Relaxed structures from a DFT study of an adlayer of RuCp on Ru(10-11)

They can include metastable forms and reference structures, such as a clean host or a free molecule. Learned potentials proposed many of the starting structures, and made any amorphous part.

A slab (C30H30Ru102), relaxed in rev-vdW-DF2 with the first 48 atoms held:
162
Lattice="12.7002 0 0 -2.2867 12.4927 0 0 0 27.5" pbc="T T F"
Ru -0.196 1.928 6
Ru 6.154 1.928 6
Ru 1.54 4.01 6
Ru 7.89 4.01 6
Ru 3.275 6.092 6
Ru 9.625 6.092 6
Ru -1.339 8.174 6
Ru 5.011 8.174 6
Ru 0.396 10.256 6
Ru 6.746 10.256 6
Ru 2.132 12.338 6
Ru 8.482 12.338 6
Ru 2.401 1.528 6.343
Ru 8.751 1.528 6.343
Ru 4.136 3.61 6.343
Ru 10.486 3.61 6.343
Ru -0.478 5.692 6.343
Ru 5.872 5.692 6.343
Ru 1.257 7.774 6.343
Ru 7.607 7.774 6.343
Ru 2.993 9.856 6.343
Ru 9.343 9.856 6.343
Ru -1.622 11.938 6.343
Ru 4.728 11.938 6.343
Ru 4.419 1.61 8.058
Ru 10.769 1.61 8.058
Ru -0.196 3.692 8.058
Ru 6.154 3.692 8.058
Ru 1.54 5.774 8.058
Ru 7.89 5.774 8.058
Ru 3.275 7.856 8.058
Ru 9.625 7.856 8.058
Ru -1.339 9.939 8.058
Ru 5.011 9.939 8.058
Ru 0.396 12.021 8.058
Ru 6.746 12.021 8.058
Ru 0.665 1.21 8.401
Ru 7.015 1.21 8.401
Ru 2.401 3.292 8.401
Ru 8.751 3.292 8.401
Ru 4.136 5.374 8.401
Ru 10.486 5.374 8.401
Ru -0.478 7.456 8.401
Ru 5.872 7.456 8.401
Ru 1.257 9.539 8.401
Ru 7.607 9.539 8.401
Ru 2.993 11.621 8.401
Ru 9.343 11.621 8.401
Ru 2.695 1.285 10.093
Ru 10.772 3.388 10.108
Ru -0.197 5.442 10.118
Ru 6.163 5.448 10.08
Ru 1.525 7.538 10.129
Ru 7.879 7.548 10.141
Ru 3.272 9.625 10.145
Ru 9.64 9.618 10.084
Ru 5.01 11.707 10.104
Ru 9.024 1.292 10.161
Ru 4.41 3.38 10.152
Ru -1.345 11.707 10.158
Ru 5.28 0.887 10.506
Ru 11.622 0.907 10.494
Ru 0.669 2.97 10.479
Ru 7 2.969 10.491
Ru 2.401 5.068 10.502
Ru 8.756 5.062 10.46
Ru 4.121 7.146 10.474
Ru 10.489 7.152 10.474
Ru -0.466 9.241 10.503
Ru 5.857 9.242 10.491
Ru 1.24 11.297 10.513
Ru 7.6 11.303 10.478
Ru 10.791 5.108 12.121
Ru -0.165 7.208 12.147
Ru 6.167 7.222 12.135
Ru 0.959 0.944 12.185
Ru 7.328 0.985 12.207
Ru 2.708 3.041 12.16
Ru 9.058 3.031 12.156
Ru 4.444 5.106 12.186
Ru 7.908 9.276 12.18
Ru 3.28 11.348 12.178
Ru 9.649 11.381 12.151
Ru 1.551 9.272 12.303
Ru 3.542 0.597 12.448
Ru 7.056 4.821 12.422
Ru 8.748 6.813 12.4
Ru 10.444 8.888 12.426
Ru 9.859 0.503 12.469
Ru 5.273 2.616 12.504
Ru 11.661 2.704 12.492
Ru 0.63 4.698 12.451
Ru 2.456 6.84 12.516
Ru 4.112 8.838 12.48
Ru -0.481 10.97 12.541
Ru 5.895 11.014 12.49
Ru 11.802 0.789 14.033
Ru 7.222 2.964 14.035
Ru 2.625 4.888 14.034
Ru 6.129 9.027 14.022
Ru -0.315 8.951 14.147
Ru 1.499 11.079 14.171
H 10.663 6.452 14.546
H 5.178 1.146 14.757
H 9.498 10.481 14.849
H 5.832 6.209 14.905
H 4.383 11.426 14.887
H 1.981 2.183 14.958
H 10.008 3.038 15.055
H 0.553 6.33 15.132
C 11.21 7.196 15.125
C 4.874 0.235 15.264
H 4.538 3.016 15.316
H 8.238 7.324 15.345
C 9.543 11.441 15.349
C 3.395 11.55 15.329
C 2.296 3.118 15.416
H 8.574 5.282 15.398
C 6.009 7.179 15.364
H -0.967 11.863 15.366
C 8.998 3.09 15.454
C -0.115 7.108 15.474
C 3.641 3.562 15.589
C 8.23 4.277 15.617
C 7.282 7.782 15.574
H 9.668 8.747 15.588
H 7.386 11.914 15.626
C -1.972 12.19 15.614
H 3.938 7.921 15.7
C 10.691 8.407 15.661
C 8.421 12.227 15.736
H 8.453 0.934 15.815
C 8.18 1.982 15.844
H 0.336 4.127 15.831
C 1.423 4.162 15.847
C 5.007 8.106 15.774
C 3.674 0.007 15.999
C 6.946 3.909 16.115
C 3.6 4.882 16.123
C 7.074 9.085 16.116
C 2.662 10.57 16.057
H 2.89 0.731 16.186
C -0.078 0.944 16.187
C 0.222 8.263 16.232
C 5.666 9.29 16.24
C 11.201 0.968 16.261
C 6.917 2.491 16.264
C 2.237 5.252 16.286
C -0.96 9.074 16.341
H 2.987 9.563 16.284
H 6.153 4.592 16.388
H 4.439 5.513 16.391
H 7.842 9.787 16.424
H 0.578 1.731 16.544
C 1.43 11.165 16.475
H 10.611 1.767 16.693
H 6.095 1.907 16.668
H 1.891 6.183 16.722
H 1.191 8.474 16.673
H 5.196 10.171 16.663
H -1.083 10.008 16.879
H 0.691 10.704 17.118

A slab (C30H30Ru102), relaxed in rev-vdW-DF2 with the first 48 atoms held:
162
Lattice="12.7002 0 0 -2.2867 12.4927 0 0 0 27.5" pbc="T T F"
Ru -0.196 1.928 6
Ru 6.154 1.928 6
Ru 1.54 4.01 6
Ru 7.89 4.01 6
Ru 3.275 6.092 6
Ru 9.625 6.092 6
Ru -1.339 8.174 6
Ru 5.011 8.174 6
Ru 0.396 10.256 6
Ru 6.746 10.256 6
Ru 2.132 12.338 6
Ru 8.482 12.338 6
Ru 2.401 1.528 6.343
Ru 8.751 1.528 6.343
Ru 4.136 3.61 6.343
Ru 10.486 3.61 6.343
Ru -0.478 5.692 6.343
Ru 5.872 5.692 6.343
Ru 1.257 7.774 6.343
Ru 7.607 7.774 6.343
Ru 2.993 9.856 6.343
Ru 9.343 9.856 6.343
Ru -1.622 11.938 6.343
Ru 4.728 11.938 6.343
Ru 4.419 1.61 8.058
Ru 10.769 1.61 8.058
Ru -0.196 3.692 8.058
Ru 6.154 3.692 8.058
Ru 1.54 5.774 8.058
Ru 7.89 5.774 8.058
Ru 3.275 7.856 8.058
Ru 9.625 7.856 8.058
Ru -1.339 9.939 8.058
Ru 5.011 9.939 8.058
Ru 0.396 12.021 8.058
Ru 6.746 12.021 8.058
Ru 0.665 1.21 8.401
Ru 7.015 1.21 8.401
Ru 2.401 3.292 8.401
Ru 8.751 3.292 8.401
Ru 4.136 5.374 8.401
Ru 10.486 5.374 8.401
Ru -0.478 7.456 8.401
Ru 5.872 7.456 8.401
Ru 1.257 9.539 8.401
Ru 7.607 9.539 8.401
Ru 2.993 11.621 8.401
Ru 9.343 11.621 8.401
Ru 2.693 1.288 10.095
Ru 10.779 3.37 10.095
Ru 6.164 5.452 10.095
Ru 1.55 7.534 10.095
Ru 9.636 9.616 10.094
Ru 5.021 11.698 10.095
Ru 9.024 1.304 10.153
Ru 4.409 3.385 10.152
Ru -0.206 5.468 10.152
Ru 7.881 7.55 10.153
Ru 3.266 9.632 10.153
Ru -1.349 11.714 10.152
Ru 5.283 0.898 10.476
Ru 11.618 0.893 10.499
Ru 0.668 2.98 10.476
Ru 7.003 2.975 10.498
Ru 2.389 5.057 10.498
Ru 8.755 5.063 10.477
Ru 4.14 7.145 10.476
Ru 10.475 7.139 10.499
Ru -0.475 9.227 10.476
Ru 5.86 9.221 10.499
Ru 1.245 11.303 10.498
Ru 7.611 11.309 10.477
Ru 0.958 0.951 12.161
Ru 7.332 0.964 12.187
Ru 2.718 3.045 12.186
Ru 9.044 3.034 12.161
Ru 4.429 5.116 12.16
Ru 10.803 5.129 12.187
Ru -0.185 7.198 12.16
Ru 6.189 7.211 12.187
Ru 1.574 9.292 12.185
Ru 7.901 9.28 12.16
Ru 3.286 11.362 12.16
Ru 9.66 11.375 12.187
Ru 3.576 0.628 12.44
Ru 11.661 2.711 12.44
Ru 7.047 4.792 12.439
Ru 2.433 6.874 12.44
Ru 10.518 8.957 12.44
Ru 5.903 11.038 12.441
Ru 9.879 0.514 12.511
Ru 5.264 2.596 12.511
Ru 0.649 4.678 12.51
Ru 8.735 6.76 12.511
Ru 4.121 8.841 12.51
Ru -0.494 10.925 12.51
Ru 11.792 0.745 14.03
Ru 7.179 2.827 14.028
Ru 2.558 4.906 14.028
Ru 10.651 6.993 14.029
Ru 6.039 9.072 14.028
Ru 1.418 11.152 14.028
H 1.865 1.254 14.967
H 9.933 3.409 14.973
H 5.32 5.479 14.959
H 0.725 7.496 14.959
H 8.787 9.673 14.972
H 4.173 11.747 14.967
H 8.999 0.907 15.313
H 4.384 2.977 15.287
H -0.286 5.03 15.332
H 7.877 7.16 15.296
H 3.262 9.233 15.273
H -1.429 11.277 15.331
C 0.89 1.021 15.392
C 8.965 3.143 15.394
C 4.354 5.213 15.385
C -0.249 7.267 15.386
C 7.822 9.396 15.394
C 3.21 11.468 15.39
C 8.467 1.815 15.579
C 3.855 3.884 15.563
C -0.788 5.957 15.588
C 7.337 8.061 15.57
C 2.725 10.132 15.556
C -1.933 12.203 15.589
H -0.03 3.039 15.732
H -1.163 9.287 15.725
H 4.501 0.948 15.79
C -0.109 1.959 15.789
C 7.939 4.048 15.801
H 7.986 5.131 15.757
C 3.332 6.116 15.805
H 3.382 7.199 15.771
C -1.245 8.207 15.784
C 6.789 10.287 15.811
H 6.825 11.371 15.776
C 2.177 12.356 15.814
C 7.158 1.901 16.137
C 2.552 3.967 16.13
C 10.609 6.091 16.148
C 6.03 8.131 16.132
C 1.421 10.197 16.124
C 9.462 12.332 16.146
C 11.466 1.23 16.271
C 6.836 3.281 16.275
C 2.229 5.346 16.278
C 10.329 7.482 16.271
C 5.694 9.506 16.282
C 1.082 11.571 16.281
H 6.542 1.064 16.444
H 1.941 3.128 16.438
H 5.423 7.286 16.435
H 0.819 9.348 16.425
H 9.97 5.277 16.469
H 8.824 11.516 16.464
H 10.571 1.664 16.7
H 5.929 3.685 16.709
H 1.323 5.747 16.718
H 9.437 7.919 16.701
H 4.785 9.899 16.721
H 0.172 11.959 16.723

A slab (C30H30Ru102), relaxed in rev-vdW-DF2 with the first 48 atoms held:
162
Lattice="12.7002 0 0 -2.2867 12.4927 0 0 0 27.5" pbc="T T F"
Ru -0.196 1.928 6
Ru 6.154 1.928 6
Ru 1.54 4.01 6
Ru 7.89 4.01 6
Ru 3.275 6.092 6
Ru 9.625 6.092 6
Ru -1.339 8.174 6
Ru 5.011 8.174 6
Ru 0.396 10.256 6
Ru 6.746 10.256 6
Ru 2.132 12.338 6
Ru 8.482 12.338 6
Ru 2.401 1.528 6.343
Ru 8.751 1.528 6.343
Ru 4.136 3.61 6.343
Ru 10.486 3.61 6.343
Ru -0.478 5.692 6.343
Ru 5.872 5.692 6.343
Ru 1.257 7.774 6.343
Ru 7.607 7.774 6.343
Ru 2.993 9.856 6.343
Ru 9.343 9.856 6.343
Ru -1.622 11.938 6.343
Ru 4.728 11.938 6.343
Ru 4.419 1.61 8.058
Ru 10.769 1.61 8.058
Ru -0.196 3.692 8.058
Ru 6.154 3.692 8.058
Ru 1.54 5.774 8.058
Ru 7.89 5.774 8.058
Ru 3.275 7.856 8.058
Ru 9.625 7.856 8.058
Ru -1.339 9.939 8.058
Ru 5.011 9.939 8.058
Ru 0.396 12.021 8.058
Ru 6.746 12.021 8.058
Ru 0.665 1.21 8.401
Ru 7.015 1.21 8.401
Ru 2.401 3.292 8.401
Ru 8.751 3.292 8.401
Ru 4.136 5.374 8.401
Ru 10.486 5.374 8.401
Ru -0.478 7.456 8.401
Ru 5.872 7.456 8.401
Ru 1.257 9.539 8.401
Ru 7.607 9.539 8.401
Ru 2.993 11.621 8.401
Ru 9.343 11.621 8.401
Ru 2.689 1.282 10.109
Ru 9.044 1.3 10.097
Ru 10.769 3.365 10.111
Ru -0.207 5.467 10.149
Ru 6.154 5.452 10.08
Ru 1.547 7.535 10.093
Ru 3.255 9.619 10.128
Ru 9.63 9.62 10.092
Ru 5.024 11.718 10.123
Ru 4.413 3.374 10.155
Ru 7.887 7.546 10.153
Ru -1.343 11.706 10.168
Ru 5.26 0.885 10.494
Ru 11.628 0.886 10.501
Ru 0.677 2.978 10.485
Ru 7.001 2.958 10.471
Ru 2.391 5.057 10.5
Ru 8.748 5.067 10.454
Ru 4.132 7.145 10.482
Ru 10.482 7.154 10.493
Ru -0.472 9.233 10.5
Ru 5.852 9.225 10.499
Ru 1.258 11.32 10.514
Ru 7.618 11.297 10.486
Ru 7.321 0.952 12.13
Ru 9.06 3.038 12.103
Ru 10.801 5.124 12.139
Ru 0.952 0.952 12.181
Ru 2.723 3.047 12.208
Ru 4.43 5.113 12.182
Ru -0.204 7.184 12.188
Ru 6.168 7.188 12.205
Ru 1.568 9.314 12.171
Ru 7.915 9.274 12.169
Ru 3.305 11.362 12.243
Ru 9.671 11.366 12.218
Ru 11.671 2.716 12.432
Ru 6.988 4.761 12.365
Ru 2.415 6.882 12.432
Ru 5.922 11.015 12.449
Ru 9.852 0.533 12.471
Ru 3.572 0.599 12.541
Ru 5.319 2.666 12.467
Ru 0.66 4.679 12.508
Ru 8.697 6.734 12.456
Ru 4.108 8.853 12.504
Ru 10.504 8.925 12.489
Ru -0.476 10.961 12.488
Ru 11.7 0.789 14.037
Ru 10.582 6.954 14.029
Ru 6.058 8.994 14.012
Ru 5.712 0.659 14.149
Ru 2.584 4.947 14.052
Ru 1.577 11.1 14.166
H 7.761 2.929 14.467
H 0.742 8.288 14.579
H 10.206 4.112 14.853
H 5.183 3.371 15.045
H -1.123 10.133 15.034
H 7.055 11.507 15.009
C 7.124 2.277 15.064
H 3.748 7.389 15.083
C 0.906 9.2 15.15
H -0.034 3.264 15.292
C 10.351 5.077 15.332
H 8.724 9.463 15.264
H 1.637 1.19 15.351
C 5.756 2.522 15.388
H -0.129 5.267 15.37
C -0.094 10.198 15.386
C 6.778 10.549 15.435
H 5.249 5.252 15.481
C 3.383 6.46 15.508
H 8.499 0.613 15.595
C 0.591 1.155 15.647
C -0.307 2.263 15.603
C 11.607 5.689 15.616
H 8.262 5.803 15.56
C 7.68 9.452 15.568
C 7.514 1.055 15.668
C 4.185 5.298 15.695
C 9.324 5.989 15.692
H 3.038 9.057 15.826
C 2.104 9.601 15.811
H 4.574 10.708 15.796
C 2.05 6.152 15.909
H 1.224 6.848 15.931
C 5.48 10.12 15.857
C 12.537 0.005 16.038
C 11.094 1.806 15.988
H 10.2 2.413 16.094
C 6.937 8.338 16.056
C 5.301 1.446 16.211
C 3.332 4.258 16.167
C 11.357 6.972 16.187
C 9.947 7.166 16.223
C 5.587 8.754 16.247
C 0.496 11.221 16.189
H -2.086 11.488 16.18
C 11.189 0.411 16.256
C 2.018 4.785 16.303
H 7.309 7.347 16.278
C 6.405 0.552 16.387
H 3.61 3.244 16.42
H -0.608 7.685 16.548
C 1.841 10.842 16.451
H 9.449 8.031 16.644
H 0.012 12.105 16.584
H 8.11 12.263 16.628
H 4.315 1.334 16.656
H 1.17 4.243 16.71
H 4.803 8.134 16.67
H 4.156 12.176 17.031
H 2.514 11.379 17.103

A slab (C35H35Ru103), relaxed in rev-vdW-DF2 with the first 48 atoms held:
173
Lattice="12.7002 0 0 -2.2867 12.4927 0 0 0 27.5" pbc="T T F"
Ru -0.196 1.928 6
Ru 6.154 1.928 6
Ru 1.54 4.01 6
Ru 7.89 4.01 6
Ru 3.275 6.092 6
Ru 9.625 6.092 6
Ru -1.339 8.174 6
Ru 5.011 8.174 6
Ru 0.396 10.256 6
Ru 6.746 10.256 6
Ru 2.132 12.338 6
Ru 8.482 12.338 6
Ru 2.401 1.528 6.343
Ru 8.751 1.528 6.343
Ru 4.136 3.61 6.343
Ru 10.486 3.61 6.343
Ru -0.478 5.692 6.343
Ru 5.872 5.692 6.343
Ru 1.257 7.774 6.343
Ru 7.607 7.774 6.343
Ru 2.993 9.856 6.343
Ru 9.343 9.856 6.343
Ru -1.622 11.938 6.343
Ru 4.728 11.938 6.343
Ru 4.419 1.61 8.058
Ru 10.769 1.61 8.058
Ru -0.196 3.692 8.058
Ru 6.154 3.692 8.058
Ru 1.54 5.774 8.058
Ru 7.89 5.774 8.058
Ru 3.275 7.856 8.058
Ru 9.625 7.856 8.058
Ru -1.339 9.939 8.058
Ru 5.011 9.939 8.058
Ru 0.396 12.021 8.058
Ru 6.746 12.021 8.058
Ru 0.665 1.21 8.401
Ru 7.015 1.21 8.401
Ru 2.401 3.292 8.401
Ru 8.751 3.292 8.401
Ru 4.136 5.374 8.401
Ru 10.486 5.374 8.401
Ru -0.478 7.456 8.401
Ru 5.872 7.456 8.401
Ru 1.257 9.539 8.401
Ru 7.607 9.539 8.401
Ru 2.993 11.621 8.401
Ru 9.343 11.621 8.401
Ru 2.686 1.281 10.1
Ru 9.034 1.305 10.101
Ru 4.409 3.361 10.132
Ru 10.76 3.364 10.101
Ru -0.206 5.456 10.149
Ru 6.163 5.453 10.076
Ru 1.552 7.53 10.092
Ru 7.896 7.548 10.131
Ru 3.263 9.613 10.136
Ru 9.629 9.621 10.099
Ru 5.014 11.724 10.123
Ru -1.355 11.712 10.168
Ru 5.259 0.888 10.499
Ru 11.626 0.887 10.509
Ru 0.671 2.971 10.492
Ru 6.992 2.966 10.482
Ru 2.396 5.061 10.495
Ru 8.751 5.073 10.464
Ru 4.134 7.15 10.481
Ru 10.486 7.145 10.492
Ru -0.481 9.229 10.492
Ru 5.854 9.241 10.499
Ru 1.248 11.318 10.498
Ru 7.615 11.298 10.5
Ru 9.055 3.047 12.116
Ru 1.55 9.312 12.14
Ru 0.929 0.954 12.222
Ru 7.306 0.95 12.154
Ru 2.702 3.042 12.182
Ru 4.449 5.122 12.205
Ru 10.798 5.119 12.174
Ru -0.209 7.193 12.168
Ru 6.173 7.214 12.23
Ru 7.918 9.265 12.176
Ru 3.279 11.37 12.223
Ru 9.656 11.387 12.23
Ru 7.024 4.759 12.385
Ru 3.525 0.58 12.519
Ru 9.859 0.566 12.455
Ru 5.302 2.667 12.475
Ru 11.65 2.705 12.467
Ru 0.653 4.694 12.454
Ru 8.714 6.742 12.458
Ru 2.432 6.866 12.473
Ru 4.115 8.85 12.519
Ru 10.499 8.924 12.48
Ru -0.499 10.96 12.479
Ru 5.911 11.003 12.451
Ru 10.642 6.916 14.045
Ru 5.57 0.606 14.14
Ru 11.65 0.848 14.122
Ru 2.712 4.878 14.067
Ru 4.543 6.798 14.078
Ru 6.104 8.978 14.106
Ru 1.546 11.025 14.15
H 6.494 11.916 14.392
H 0.021 8.521 14.521
H 7.812 2.566 14.647
H 5.244 3.548 14.567
H -0.01 4.208 14.706
C 6.382 10.959 14.931
C 5.593 2.613 15.032
C 6.943 2.126 15.131
H 7.053 4.784 15.067
C 0.503 9.29 15.12
H 8.5 10.269 15.117
C 0.919 4.486 15.211
H 8.008 7.081 15.232
H 0.742 6.708 15.26
H -1.158 10.778 15.329
H 4.186 10.857 15.261
H 9.194 4.668 15.415
H 2.59 8.514 15.403
C 7.464 10.128 15.399
C 1.312 5.824 15.514
C 5.167 10.458 15.491
H 1.936 2.526 15.556
C 9.018 6.898 15.573
H 6.127 7.137 15.558
C 1.841 9.278 15.612
C -0.138 10.49 15.563
C 1.95 3.601 15.681
C 9.646 5.622 15.664
C 4.771 1.772 15.852
C 6.947 1.022 16.021
H 3.707 1.875 16.011
C 6.505 5.068 15.968
C 5.663 6.245 16.026
C 9.965 7.888 15.982
H 9.8 8.957 16.048
H 1.225 0.733 16.129
C 0.145 0.825 16.134
C 10.71 1.706 16.074
C 12.091 2.03 16.06
H 9.886 2.414 16.061
H -0.219 3.027 16.109
C 10.966 5.82 16.142
C 10.611 0.301 16.2
C 2.571 5.773 16.16
C 9.635 12.244 16.22
H 7.813 0.449 16.328
C 2.98 4.401 16.259
C 11.171 7.214 16.329
C 6.912 9.164 16.284
C 5.492 9.353 16.311
C 0.818 11.234 16.312
H 11.678 5.042 16.379
C 2.03 10.471 16.351
H 9.882 11.198 16.358
H 7.413 12.239 16.35
C 5.616 0.807 16.464
H 3.108 6.619 16.565
H 3.91 4.069 16.711
H -0.629 7.684 16.712
H 0.653 12.186 16.808
H 7.45 8.411 16.85
H 4.784 8.754 16.871
H 2.933 10.719 16.894
H 5.31 0.083 17.207
C 6.574 4.484 17.215
C 5.272 6.355 17.429
H 7.126 3.583 17.483
H 4.657 7.128 17.887
C 5.801 5.287 18.123
H 5.668 5.089 19.186

A slab (C35H35Ru103), relaxed in rev-vdW-DF2 with the first 48 atoms held:
173
Lattice="12.7002 0 0 -2.2867 12.4927 0 0 0 27.5" pbc="T T F"
Ru -0.196 1.928 6
Ru 6.154 1.928 6
Ru 1.54 4.01 6
Ru 7.89 4.01 6
Ru 3.275 6.092 6
Ru 9.625 6.092 6
Ru -1.339 8.174 6
Ru 5.011 8.174 6
Ru 0.396 10.256 6
Ru 6.746 10.256 6
Ru 2.132 12.338 6
Ru 8.482 12.338 6
Ru 2.401 1.528 6.343
Ru 8.751 1.528 6.343
Ru 4.136 3.61 6.343
Ru 10.486 3.61 6.343
Ru -0.478 5.692 6.343
Ru 5.872 5.692 6.343
Ru 1.257 7.774 6.343
Ru 7.607 7.774 6.343
Ru 2.993 9.856 6.343
Ru 9.343 9.856 6.343
Ru -1.622 11.938 6.343
Ru 4.728 11.938 6.343
Ru 4.419 1.61 8.058
Ru 10.769 1.61 8.058
Ru -0.196 3.692 8.058
Ru 6.154 3.692 8.058
Ru 1.54 5.774 8.058
Ru 7.89 5.774 8.058
Ru 3.275 7.856 8.058
Ru 9.625 7.856 8.058
Ru -1.339 9.939 8.058
Ru 5.011 9.939 8.058
Ru 0.396 12.021 8.058
Ru 6.746 12.021 8.058
Ru 0.665 1.21 8.401
Ru 7.015 1.21 8.401
Ru 2.401 3.292 8.401
Ru 8.751 3.292 8.401
Ru 4.136 5.374 8.401
Ru 10.486 5.374 8.401
Ru -0.478 7.456 8.401
Ru 5.872 7.456 8.401
Ru 1.257 9.539 8.401
Ru 7.607 9.539 8.401
Ru 2.993 11.621 8.401
Ru 9.343 11.621 8.401
Ru 2.687 1.303 10.136
Ru 9.045 1.299 10.108
Ru 4.431 3.356 10.079
Ru 10.761 3.366 10.105
Ru 6.145 5.468 10.142
Ru 1.53 7.541 10.097
Ru 7.895 7.536 10.092
Ru 3.273 9.616 10.148
Ru 9.614 9.621 10.135
Ru -1.333 11.696 10.1
Ru 5.02 11.71 10.13
Ru -0.201 5.469 10.155
Ru 5.264 0.874 10.498
Ru 11.639 0.894 10.5
Ru 0.645 2.977 10.495
Ru 7.005 2.968 10.472
Ru 2.389 5.058 10.477
Ru 8.745 5.061 10.46
Ru 4.108 7.144 10.49
Ru 10.48 7.158 10.489
Ru -0.478 9.227 10.496
Ru 5.867 9.231 10.484
Ru 1.258 11.323 10.504
Ru 7.606 11.317 10.509
Ru 7.313 0.939 12.135
Ru 2.707 3.036 12.127
Ru 9.058 3.058 12.102
Ru 10.799 5.134 12.147
Ru 4.458 5.108 12.163
Ru -0.211 7.188 12.194
Ru 6.151 7.202 12.153
Ru 1.573 9.298 12.174
Ru 7.929 9.285 12.176
Ru 9.65 11.398 12.238
Ru 0.949 0.967 12.261
Ru 3.317 11.363 12.286
Ru 5.303 2.674 12.437
Ru 7.029 4.741 12.402
Ru -0.492 10.972 12.444
Ru 3.551 0.574 12.519
Ru 9.912 0.606 12.498
Ru 11.621 2.688 12.51
Ru 0.716 4.763 12.466
Ru 2.356 6.795 12.483
Ru 8.688 6.773 12.458
Ru 4.196 8.931 12.477
Ru 10.516 8.934 12.489
Ru 5.882 10.927 12.505
Ru 4.263 6.834 14.021
Ru 5.561 0.703 14.142
Ru 11.795 0.824 14.142
Ru 1.024 2.775 14.122
Ru 10.546 6.935 14.054
Ru 7.895 11.093 14.106
Ru 1.519 11.095 14.151
H 8.484 0.985 14.544
H 3.793 3.735 14.509
H -0.484 8.98 14.608
H 7.007 3.265 14.765
H 6.472 8.342 14.862
H 11.659 4.428 15.007
C 7.543 1.105 15.07
H 9.278 2.92 15.111
C 2.925 3.417 15.083
H 10.345 9.805 15.134
H 3.219 1.21 15.232
C 6.764 2.299 15.204
C 0.157 9.645 15.181
H 6.756 5.687 15.314
H 2.002 8.411 15.331
H 8.152 8.419 15.274
H 1.85 5.341 15.415
C 11.228 5.318 15.447
C 5.777 7.706 15.381
C 2.634 2.083 15.499
H 11.775 2.578 15.537
C 9.408 10.193 15.508
H -1.084 11.501 15.484
C 1.897 4.272 15.587
H 9.039 4.837 15.557
C 5.893 6.297 15.575
C 1.48 9.323 15.599
C 8.212 9.443 15.601
C 9.843 5.541 15.714
H 0.308 6.666 15.71
C -0.168 10.951 15.663
C 6.906 0.08 15.825
C -0.759 6.499 15.816
C 4.498 8.126 15.845
H 4.125 9.144 15.798
H 4.961 11.548 15.903
C 9.689 2.505 16.028
C 9.137 11.515 15.963
C 5.688 2.024 16.091
C 11.028 1.978 16.08
C 4.664 5.843 16.116
C 7.189 10.287 16.131
H 9.885 12.268 16.209
C 1.447 2.119 16.274
C 0.995 3.476 16.342
C 9.708 6.843 16.255
C 3.793 6.965 16.278
C 10.997 7.446 16.303
C 1.989 10.438 16.314
C 7.745 11.577 16.33
H 4.937 2.726 16.434
H 4.422 4.823 16.388
H 6.176 9.984 16.366
C 0.96 11.439 16.361
C 5.776 0.663 16.47
H 8.789 7.268 16.642
H 2.802 6.936 16.724
H -1.478 8.432 16.698
H 7.239 12.448 16.733
H 0.994 1.266 16.764
H 2.964 10.511 16.786
H 0.126 3.829 16.888
H 0.997 12.391 16.874
H 5.143 0.178 17.2
C 9.126 2.472 17.288
C 11.256 1.654 17.486
H 8.125 2.801 17.566
H 12.156 1.239 17.936
C 10.108 1.941 18.194
H 9.967 1.793 19.265
